Relaxed surfaces of GeCu2Zn3Ni2 (R-3m)

Miller indices refer to the conventional cell with roughly a = 4.1 Å, c = 20.0 Å. A slab's termination, or an adsorbate's site, needn't be the most stable one. Unless it was free, the lattice is the bulk crystal's, which may come from another functional.

A (11-20) slab (8 Cu, 4 Ge, 8 Ni and 12 Zn atoms), relaxed in RPBE:
32
Lattice="7.2229 0 0 2.4076 6.9509 0 0 0 20.3952" pbc="T T F"
Zn 4.815 3.475 6.775
Zn 2.504 1.679 6.911
Zn 7.127 5.272 6.911
Ge 0 0 7.049
Cu 7.266 2.615 7.08
Cu 2.365 4.336 7.08
Ni 4.991 0.918 7.28
Ni 4.64 6.033 7.28
Cu 3.729 2.588 8.99
Cu 5.901 4.362 8.99
Ge 3.611 0 9.082
Ni 1.213 0.738 9.222
Zn 1.204 3.475 9.186
Ni 8.417 6.213 9.222
Zn 6.161 1.835 9.276
Zn 3.47 5.116 9.276
Zn 2.549 1.835 11.119
Zn 7.081 5.116 11.119
Ni 4.825 0.738 11.173
Zn 4.815 3.475 11.209
Ni 4.806 6.213 11.173
Ge 0 0 11.313
Cu 7.34 2.588 11.405
Cu 2.29 4.362 11.405
Ni 1.379 0.918 13.115
Ni 8.251 6.033 13.115
Ge 3.611 0 13.347
Cu 3.655 2.615 13.316
Cu 5.976 4.336 13.316
Zn 6.115 1.679 13.484
Zn 3.515 5.272 13.484
Zn 1.204 3.475 13.62

A (11-20) slab with H added as an adsorbate (8 Cu, 4 Ge, 1 H, 8 Ni and 12 Zn atoms), relaxed in RPBE with the first 16 atoms held:
33
Lattice="7.2229 0 0 2.4076 6.9509 0 0 0 20.3952" pbc="T T F"
Zn 4.815 3.475 5.525
Zn 2.504 1.679 5.661
Zn 7.127 5.272 5.661
Ge 0 0 5.799
Cu 7.266 2.615 5.83
Cu 2.365 4.336 5.83
Ni 4.991 0.918 6.03
Ni 4.64 6.033 6.03
Cu 3.729 2.588 7.74
Cu 5.901 4.362 7.74
Ge 3.611 0 7.832
Zn 1.204 3.475 7.936
Ni 1.213 0.738 7.972
Zn 6.161 1.835 8.026
Zn 3.47 5.116 8.026
Ni 8.417 6.213 7.972
Zn 2.499 1.783 9.93
Zn 7.14 5.159 9.931
Ni 4.811 6.173 9.944
Ni 4.829 0.771 9.952
Zn 4.819 3.473 9.987
Ge 2.411 6.947 9.978
Cu 7.319 2.598 10.159
Cu 2.321 4.343 10.161
Ni 1.214 0.769 11.953
Ni 8.423 6.182 11.954
Cu 3.589 2.56 12.091
Cu 6.038 4.394 12.092
Ge 6.023 6.95 12.116
Zn 6.061 1.786 12.248
Zn 3.572 5.161 12.255
Zn 8.423 3.469 12.352
H 2.463 6.865 12.884

A (11-20) slab with H added as an adsorbate (8 Cu, 4 Ge, 1 H, 8 Ni and 12 Zn atoms), relaxed in RPBE with the first 16 atoms held:
33
Lattice="7.2229 0 0 2.4076 6.9509 0 0 0 20.3952" pbc="T T F"
Zn 4.815 3.475 5.525
Zn 2.504 1.679 5.661
Zn 7.127 5.272 5.661
Ge 0 0 5.799
Cu 7.266 2.615 5.83
Cu 2.365 4.336 5.83
Ni 4.991 0.918 6.03
Ni 4.64 6.033 6.03
Cu 3.729 2.588 7.74
Cu 5.901 4.362 7.74
Ge 3.611 0 7.832
Zn 1.204 3.475 7.936
Ni 1.213 0.738 7.972
Zn 6.161 1.835 8.026
Zn 3.47 5.116 8.026
Ni 8.417 6.213 7.972
Zn 2.569 1.834 9.844
Zn 7.077 5.086 9.879
Ni 4.816 6.234 9.928
Ni 4.845 0.711 10.011
Zn 4.81 3.467 9.951
Cu 2.297 4.352 10.147
Ge 2.447 6.941 10.099
Cu 7.351 2.552 10.178
Ni 1.557 0.928 11.933
Ni 8.322 5.948 11.882
Cu 3.741 2.509 12.076
Cu 5.976 4.123 12.109
Ge 6.062 6.685 12.089
Zn 3.579 5.22 12.23
Zn 6.178 1.536 12.267
Zn 1.238 3.485 12.367
H 2.224 1.994 12.988

A (11-20) slab with H added as an adsorbate (8 Cu, 4 Ge, 1 H, 8 Ni and 12 Zn atoms), relaxed in RPBE with the first 16 atoms held:
33
Lattice="7.2229 0 0 2.4076 6.9509 0 0 0 20.3952" pbc="T T F"
Zn 4.815 3.475 5.525
Zn 2.504 1.679 5.661
Zn 7.127 5.272 5.661
Ge 0 0 5.799
Cu 7.266 2.615 5.83
Cu 2.365 4.336 5.83
Ni 4.991 0.918 6.03
Ni 4.64 6.033 6.03
Cu 3.729 2.588 7.74
Cu 5.901 4.362 7.74
Ge 3.611 0 7.832
Zn 1.204 3.475 7.936
Ni 1.213 0.738 7.972
Zn 6.161 1.835 8.026
Zn 3.47 5.116 8.026
Ni 8.417 6.213 7.972
Ni 4.81 0.743 9.94
Zn 2.529 1.861 9.866
Zn 4.792 3.512 9.923
Zn 7.047 5.145 9.865
Ni 4.756 6.265 10.012
Ge 7.217 0.036 10.096
Cu 7.316 2.621 10.156
Cu 2.267 4.382 10.176
Ni 8.234 6.015 11.873
Ni 1.43 1.008 11.965
Cu 3.71 2.656 12.035
Cu 5.923 4.301 12.055
Ge 6.018 6.897 12.12
Zn 6.073 1.641 12.202
Zn 3.494 5.307 12.262
Zn 8.4 3.545 12.392
H 1.495 1.944 13.232
